Relaxed structures: MgZr3C2

One point defect at a time was put into MgZr3C2: Mg-on-Zr antisite (6-fold site); C interstitial; Ar interstitial. The perfect cell has 36 atoms. Its lattice was held, and the atoms relaxed.

MgZr3C2 (P63/mmc), relaxed in r2SCAN+D3(BJ)-ATM:
{"group": "P6_3/mmc", "cell": {"a": 3.335, "c": 21.218}, "sites": [["C", "4f", "1/3", "2/3", 0.5669], ["Mg", "2b", 0, 0, 0.25], ["Zr", "2a", 0, 0, 0], ["Zr", "4f", "1/3", "2/3", 0.1216]]}

A neutral Mg-on-Zr antisite (6-fold site) in MgZr3C2 (P63/mmc), 36-atom cell, relaxed in r2SCAN:
{"group": "P-31m", "cell": {"a": 5.792, "c": 21.313}, "sites": [["C", "6k", 0, 0.3334, 0.4333], ["C", "6k", 0, 0.3419, 0.0682], ["Mg", "1a", 0, 0, 0], ["Mg", "2e", 0, 0, 0.2509], ["Mg", "4h", "1/3", "2/3", 0.2502], ["Zr", "1b", 0, 0, 0.5], ["Zr", "2c", "1/3", "2/3", 0], ["Zr", "2d", "1/3", "2/3", 0.5], ["Zr", "6k", 0, 0.3252, 0.8802], ["Zr", "6k", 0, 0.3333, 0.6211]]}

A neutral Mg-on-Zr antisite (6-fold site) in MgZr3C2 (P63/mmc), 36-atom cell, relaxed in PBEsol:
{"group": "P-31m", "cell": {"a": 5.744, "c": 21.098}, "sites": [["C", "6k", 0, 0.3334, 0.4335], ["C", "6k", 0, 0.3415, 0.0682], ["Mg", "1a", 0, 0, 0], ["Mg", "2e", 0, 0, 0.2509], ["Mg", "4h", "1/3", "2/3", 0.2501], ["Zr", "1b", 0, 0, 0.5], ["Zr", "2c", "1/3", "2/3", 0], ["Zr", "2d", "1/3", "2/3", 0.5], ["Zr", "6k", 0, 0.3255, 0.8801], ["Zr", "6k", 0, 0.3333, 0.621]]}

A neutral Mg-on-Zr antisite (6-fold site) in MgZr3C2 (P63/mmc), 36-atom cell, relaxed in r2SCAN+D3(BJ)-ATM:
{"group": "P-31m", "cell": {"a": 5.776, "c": 21.218}, "sites": [["C", "6k", 0, 0.3334, 0.4332], ["C", "6k", 0, 0.3418, 0.0683], ["Mg", "1a", 0, 0, 0], ["Mg", "2e", 0, 0, 0.2508], ["Mg", "4h", "1/3", "2/3", 0.2501], ["Zr", "1b", 0, 0, 0.5], ["Zr", "2c", "1/3", "2/3", 0], ["Zr", "2d", "1/3", "2/3", 0.5], ["Zr", "6k", 0, 0.3253, 0.8797], ["Zr", "6k", 0, 0.3333, 0.6216]]}

A neutral C interstitial in MgZr3C2 (P63/mmc), 36-atom cell, relaxed in r2SCAN:
{"group": "P31m", "cell": {"a": 5.792, "c": 21.313}, "sites": [["C", "1a", 0, 0, 0.0666], ["C", "1a", 0, 0, 0.31], ["C", "1a", 0, 0, 0.4403], ["C", "2b", "1/3", "2/3", 0.0665], ["C", "2b", "1/3", "2/3", 0.4327], ["C", "3c", 0, 0.3325, 0.5675], ["C", "3c", 0, 0.3334, 0.9332], ["Mg", "3c", 0, 0.6653, 0.7502], ["Mg", "3c", 0, 0.6801, 0.25], ["Zr", "1a", 0, 0, 0.6222], ["Zr", "1a", 0, 0, 0.8787], ["Zr", "2b", "1/3", "2/3", 0.6214], ["Zr", "2b", "1/3", "2/3", 0.8789], ["Zr", "3c", 0, 0.3205, 0.3778], ["Zr", "3c", 0, 0.3344, 0.121], ["Zr", "3c", 0, 0.6646, 0.4997], ["Zr", "3c", 0, 0.6671, 0.9998]]}

A neutral C interstitial in MgZr3C2 (P63/mmc), 36-atom cell, relaxed in PBEsol:
{"group": "P31m", "cell": {"a": 5.744, "c": 21.098}, "sites": [["C", "1a", 0, 0, 0.5601], ["C", "1a", 0, 0, 0.6901], ["C", "1a", 0, 0, 0.9333], ["C", "2b", "1/3", "2/3", 0.5673], ["C", "2b", "1/3", "2/3", 0.9335], ["C", "3c", 0, 0.6666, 0.0665], ["C", "3c", 0, 0.6675, 0.4327], ["Mg", "3c", 0, 0.3227, 0.7503], ["Mg", "3c", 0, 0.3346, 0.2498], ["Zr", "1a", 0, 0, 0.1211], ["Zr", "1a", 0, 0, 0.3779], ["Zr", "2b", "1/3", "2/3", 0.121], ["Zr", "2b", "1/3", "2/3", 0.3787], ["Zr", "3c", 0, 0.333, 0], ["Zr", "3c", 0, 0.3354, 0.5003], ["Zr", "3c", 0, 0.6656, 0.8789], ["Zr", "3c", 0, 0.6786, 0.6222]]}

A neutral C interstitial in MgZr3C2 (P63/mmc), 36-atom cell, relaxed in r2SCAN+D3(BJ)-ATM:
{"group": "P31m", "cell": {"a": 5.776, "c": 21.218}, "sites": [["C", "1a", 0, 0, 0.0668], ["C", "1a", 0, 0, 0.3094], ["C", "1a", 0, 0, 0.44], ["C", "2b", "1/3", "2/3", 0.0667], ["C", "2b", "1/3", "2/3", 0.4326], ["C", "3c", 0, 0.3325, 0.5677], ["C", "3c", 0, 0.3333, 0.9331], ["Mg", "3c", 0, 0.6654, 0.7502], ["Mg", "3c", 0, 0.6788, 0.25], ["Zr", "1a", 0, 0, 0.6226], ["Zr", "1a", 0, 0, 0.8783], ["Zr", "2b", "1/3", "2/3", 0.6218], ["Zr", "2b", "1/3", "2/3", 0.8784], ["Zr", "3c", 0, 0.3209, 0.3774], ["Zr", "3c", 0, 0.3344, 0.1215], ["Zr", "3c", 0, 0.6646, 0.4997], ["Zr", "3c", 0, 0.6671, 0.9999]]}

A neutral Ar interstitial in MgZr3C2 (P63/mmc), 36-atom cell, relaxed in r2SCAN:
{"group": "P-62m", "cell": {"a": 5.792, "c": 21.313}, "sites": [["Ar", "1a", 0, 0, 0], ["C", "2e", 0, 0, 0.3184], ["C", "4h", "1/3", "2/3", 0.3186], ["C", "6i", 0, 0.6688, 0.1857], ["Mg", "3f", 0, 0.4826, 0], ["Mg", "3g", 0, 0.3332, 0.5], ["Zr", "2e", 0, 0, 0.1302], ["Zr", "4h", "1/3", "2/3", 0.1318], ["Zr", "6i", 0, 0.3332, 0.252], ["Zr", "6i", 0, 0.6666, 0.3727]]}

A neutral Ar interstitial in MgZr3C2 (P63/mmc), 36-atom cell, relaxed in PBEsol:
{"group": "P-62m", "cell": {"a": 5.744, "c": 21.098}, "sites": [["Ar", "1b", 0, 0, 0.5], ["C", "2e", 0, 0, 0.1819], ["C", "4h", "1/3", "2/3", 0.1816], ["C", "6i", 0, 0.3314, 0.3143], ["Mg", "3f", 0, 0.6667, 0], ["Mg", "3g", 0, 0.512, 0.5], ["Zr", "2e", 0, 0, 0.3701], ["Zr", "4h", "1/3", "2/3", 0.3681], ["Zr", "6i", 0, 0.3334, 0.1275], ["Zr", "6i", 0, 0.667, 0.2481]]}

A neutral Ar interstitial in MgZr3C2 (P63/mmc), 36-atom cell, relaxed in r2SCAN+D3(BJ)-ATM:
{"group": "P-62m", "cell": {"a": 5.776, "c": 21.218}, "sites": [["Ar", "1a", 0, 0, 0], ["C", "2e", 0, 0, 0.3185], ["C", "4h", "1/3", "2/3", 0.3187], ["C", "6i", 0, 0.6688, 0.1856], ["Mg", "3f", 0, 0.4825, 0], ["Mg", "3g", 0, 0.3332, 0.5], ["Zr", "2e", 0, 0, 0.1296], ["Zr", "4h", "1/3", "2/3", 0.1314], ["Zr", "6i", 0, 0.3332, 0.252], ["Zr", "6i", 0, 0.6666, 0.3731]]}
